Relaxed structures: Cmcm YSi(001) on I4/mmm Sr2ZnN2(001)

5 cells of YSi(001) on 8 of Sr2ZnN2(001), with [010] along [110]; the film is strained by +3.2% and +1.6% in the plane and −0.8% along its normal. The learned potential PET-MAD placed the film on the substrate, for up to three pairs of terminations. DFT then relaxed up to 6 Å on each side of the interface, with the rest of the substrate held and the rest of the film rigid, and the same atoms of each slab alone.

The interface (64 N, 30 Si, 64 Sr, 30 Y and 32 Zn atoms), relaxed in r2SCAN+rVV10:
220
Lattice="-7.6824 7.6824 0 -3.8412 -11.5236 0 0 0 50.4" pbc="T T F"
Sr -7.677 -7.68 7.44
Sr -3.836 -7.681 7.44
Sr -11.519 -3.839 7.44
Sr -7.677 -3.839 7.44
Sr -3.836 -3.839 7.44
Sr -7.677 0.002 7.44
Sr -3.836 0.002 7.44
Sr -7.677 3.843 7.44
N -5.758 -9.603 7.729
N -9.6 -5.762 7.729
N -5.758 -5.762 7.729
N -9.6 -1.921 7.729
N -5.758 -1.921 7.729
N -1.917 -1.921 7.729
N -9.6 1.92 7.729
N -5.758 1.92 7.729
Zn -5.76 -9.602 9.55
Zn -9.601 -5.76 9.55
Zn -5.76 -5.76 9.55
Zn -9.601 -1.919 9.55
Zn -5.76 -1.919 9.55
Zn -1.919 -1.919 9.55
Zn -9.601 1.922 9.55
Zn -5.76 1.922 9.55
N -5.763 -5.762 11.373
N -1.922 -5.762 11.373
N -9.604 -1.921 11.373
N -5.763 -1.921 11.373
N -1.921 -1.921 11.373
N -5.763 1.92 11.373
N -1.922 1.92 11.373
N -5.763 5.762 11.373
Sr -3.845 -7.683 11.556
Sr -7.686 -3.841 11.556
Sr -3.845 -3.841 11.556
Sr -7.686 0 11.556
Sr -3.845 0 11.556
Sr -0.004 0 11.556
Sr -7.686 3.841 11.556
Sr -3.845 3.841 11.556
Sr -5.762 -5.762 13.9
Sr -1.921 -5.762 13.9
Sr -9.603 -1.921 13.9
Sr -5.762 -1.921 13.9
Sr -1.921 -1.921 13.9
Sr -5.762 1.921 13.9
Sr -1.921 1.921 13.9
Sr -5.762 5.762 13.9
N -3.841 -7.682 14.096
N -7.682 -3.841 14.096
N -3.841 -3.841 14.096
N -7.682 0 14.096
N -3.841 0 14.096
N 0 0 14.096
N -7.682 3.841 14.096
N -3.841 3.841 14.096
Zn -3.841 -7.682 15.922
Zn -7.682 -3.841 15.922
Zn -3.841 -3.841 15.922
Zn -7.682 0 15.922
Zn -3.841 0 15.922
Zn 0 0 15.922
Zn -7.682 3.841 15.922
Zn -3.841 3.841 15.922
N -3.841 -7.682 17.748
N -7.682 -3.841 17.748
N -3.841 -3.841 17.748
N -7.682 0 17.748
N -3.841 0 17.748
N 0 0 17.748
N -7.682 3.841 17.748
N -3.841 3.841 17.748
Sr -5.762 -5.762 17.945
Sr -1.921 -5.762 17.945
Sr -9.603 -1.921 17.945
Sr -5.762 -1.921 17.945
Sr -1.921 -1.921 17.945
Sr -5.762 1.921 17.945
Sr -1.921 1.921 17.945
Sr -5.762 5.762 17.945
Sr -3.841 -7.682 20.292
Sr -7.682 -3.841 20.292
Sr -3.841 -3.841 20.292
Sr -7.682 0 20.292
Sr -3.841 0 20.292
Sr 0 0 20.292
Sr -7.682 3.841 20.292
Sr -3.841 3.841 20.292
N -5.762 -5.762 20.488
N -1.921 -5.762 20.488
N -9.603 -1.921 20.488
N -5.762 -1.921 20.488
N -1.921 -1.921 20.488
N -5.762 1.921 20.488
N -1.921 1.921 20.488
N -5.762 5.762 20.488
Zn -5.762 -5.762 22.314
Zn -1.921 -5.762 22.314
Zn -9.603 -1.921 22.314
Zn -5.762 -1.921 22.314
Zn -1.921 -1.921 22.314
Zn -5.762 1.921 22.314
Zn -1.921 1.921 22.314
Zn -5.762 5.762 22.314
N -5.762 -5.762 24.14
N -1.921 -5.762 24.14
N -9.603 -1.921 24.14
N -5.762 -1.921 24.14
N -1.921 -1.921 24.14
N -5.762 1.921 24.14
N -1.921 1.921 24.14
N -5.762 5.762 24.14
Sr -3.841 -7.682 24.336
Sr -7.682 -3.841 24.336
Sr -3.841 -3.841 24.336
Sr -7.682 0 24.336
Sr -3.841 0 24.336
Sr 0 0 24.336
Sr -7.682 3.841 24.336
Sr -3.841 3.841 24.336
N -7.663 -7.663 26.67
Sr -5.759 -5.764 26.693
N -3.843 -3.828 26.68
Sr -9.61 -1.913 26.718
Sr -5.762 -1.927 26.687
Sr -1.933 -1.918 26.719
N -7.684 0.009 26.684
Sr -9.598 1.923 26.682
Sr -5.764 1.905 26.709
Sr -5.786 5.776 26.689
Sr -1.935 1.93 26.763
N -0.011 0.006 26.968
N -7.697 -3.851 27.099
N -7.671 3.844 27.105
N -3.838 -7.682 27.213
N -3.842 -0.005 27.261
Zn -3.889 3.836 28.449
Zn -3.828 -3.867 28.475
Zn -7.679 -0.026 28.481
Zn -0.176 0.129 28.789
Zn -7.769 -3.948 28.91
Zn -7.618 3.866 28.921
Zn -3.792 -7.603 29.037
Zn -3.922 -0.093 29.091
N -3.802 -3.897 30.238
N -7.699 -0.091 30.245
N -4.035 3.743 30.197
Sr -5.971 -2.089 30.605
N -0.408 0.332 30.598
Sr -9.396 1.98 30.633
Sr -2.038 -2.04 30.724
Sr -9.603 -1.887 30.733
Sr -5.662 5.578 30.721
Sr -5.567 -5.621 30.837
N -7.79 -3.97 30.797
N -7.628 3.872 30.813
N -3.683 -7.486 30.945
Sr -5.782 1.744 30.899
Sr -6.109 -9.032 31.034
N -4.096 -0.308 30.993
Y -0.799 0.61 32.754
Y -2.933 -7.219 33.185
Y -7.784 -4.3 33.169
Y -4.395 -1.082 33.187
Y -7.331 3.837 33.17
Si -4.306 4.187 33.262
Si -4.804 -4.273 33.425
Si -7.432 0.858 33.376
Si -9.9 -2.397 33.712
Si -1.574 -1.799 33.736
Y -5.844 -6.638 35.212
Y -5.021 1.873 35.203
Si -3.576 -8.989 35.352
Y -2.739 -3.705 35.409
Si -5.839 -3.415 35.37
Y -7.962 -1.223 35.375
Si -2.651 -0.397 35.356
Si -8.226 1.874 35.366
Si -5.101 4.984 35.358
Y -7.199 7.076 35.537
Si -3.948 3.805 37.229
Y -2.584 -6.826 37.262
Si -4.778 -4.655 37.276
Y -7.911 -4.495 37.282
Si -10.083 -2.297 37.331
Si -1.673 -1.577 37.337
Y -4.835 -1.392 37.265
Si -7.008 0.79 37.268
Y -1.78 1.645 37.277
Y -7.16 3.935 37.282
Si -3.581 -8.838 39.187
Y -5.787 -6.635 39.208
Y -2.714 -3.562 39.208
Si -5.886 -3.46 39.187
Y -8.092 -1.257 39.208
Si -2.813 -0.388 39.187
Y -5.019 1.816 39.208
Si -8.191 1.917 39.187
Si -5.118 4.99 39.187
Y -7.324 7.194 39.208
Y -2.576 -6.772 41.141
Si -4.762 -4.581 41.107
Y -7.953 -4.467 41.141
Si -10.14 -2.277 41.107
Si -1.689 -1.509 41.107
Y -4.88 -1.394 41.141
Si -7.067 0.796 41.107
Y -1.808 1.679 41.141
Si -3.994 3.869 41.107
Y -7.185 3.983 41.141
Si -3.467 -8.957 43.04
Y -5.872 -6.544 42.983
Si -5.772 -3.579 43.04
Y -2.8 -3.471 42.983
Y -8.177 -1.166 42.983
Si -2.699 -0.506 43.04
Si -8.077 1.799 43.04
Y -5.104 1.907 42.983
Si -5.004 4.872 43.04
Y -7.409 7.284 42.983

The strained slab of Cmcm YSi(001) alone (30 Si and 30 Y atoms), relaxed in r2SCAN+rVV10:
60
Lattice="-7.6824 7.6824 0 -3.8412 -11.5236 0 0 0 23.04" pbc="T T F"
Si -4.885 -4.498 6.689
Si -10.261 -2.194 6.689
Si -1.811 -1.425 6.689
Si -7.189 0.879 6.689
Si -4.116 3.953 6.689
Y -2.482 -6.892 6.756
Y -7.862 -4.585 6.756
Y -4.788 -1.513 6.756
Y -1.714 1.559 6.756
Y -7.092 3.864 6.756
Si -3.568 -8.875 8.638
Y -5.78 -6.666 8.595
Y -2.708 -3.593 8.596
Si -5.873 -3.497 8.639
Y -8.085 -1.289 8.597
Si -2.8 -0.424 8.639
Y -5.012 1.784 8.596
Si -8.177 1.88 8.639
Si -5.104 4.953 8.639
Y -7.317 7.162 8.596
Y -2.566 -6.814 10.549
Y -7.944 -4.509 10.549
Y -4.871 -1.436 10.549
Y -1.798 1.637 10.549
Y -7.176 3.942 10.549
Si -4.741 -4.639 10.576
Si -10.119 -2.334 10.576
Si -1.668 -1.566 10.576
Si -7.045 0.739 10.576
Si -3.972 3.812 10.576
Si -3.593 -8.853 12.456
Y -5.799 -6.649 12.477
Y -2.726 -3.576 12.477
Si -5.898 -3.475 12.456
Y -8.104 -1.272 12.477
Si -2.825 -0.402 12.456
Y -5.031 1.801 12.477
Si -8.203 1.903 12.456
Si -5.13 4.976 12.456
Y -7.336 7.179 12.477
Y -2.588 -6.787 14.41
Si -4.774 -4.596 14.376
Y -7.965 -4.482 14.41
Si -10.152 -2.291 14.376
Si -1.701 -1.523 14.376
Y -4.893 -1.409 14.41
Si -7.079 0.782 14.376
Y -1.819 1.664 14.41
Si -4.006 3.855 14.376
Y -7.197 3.969 14.41
Si -3.479 -8.971 16.308
Y -5.884 -6.559 16.251
Si -5.784 -3.594 16.308
Y -2.812 -3.486 16.251
Y -8.189 -1.181 16.251
Si -2.711 -0.521 16.308
Si -8.089 1.784 16.308
Y -5.116 1.892 16.251
Si -5.016 4.857 16.308
Y -7.421 7.27 16.251
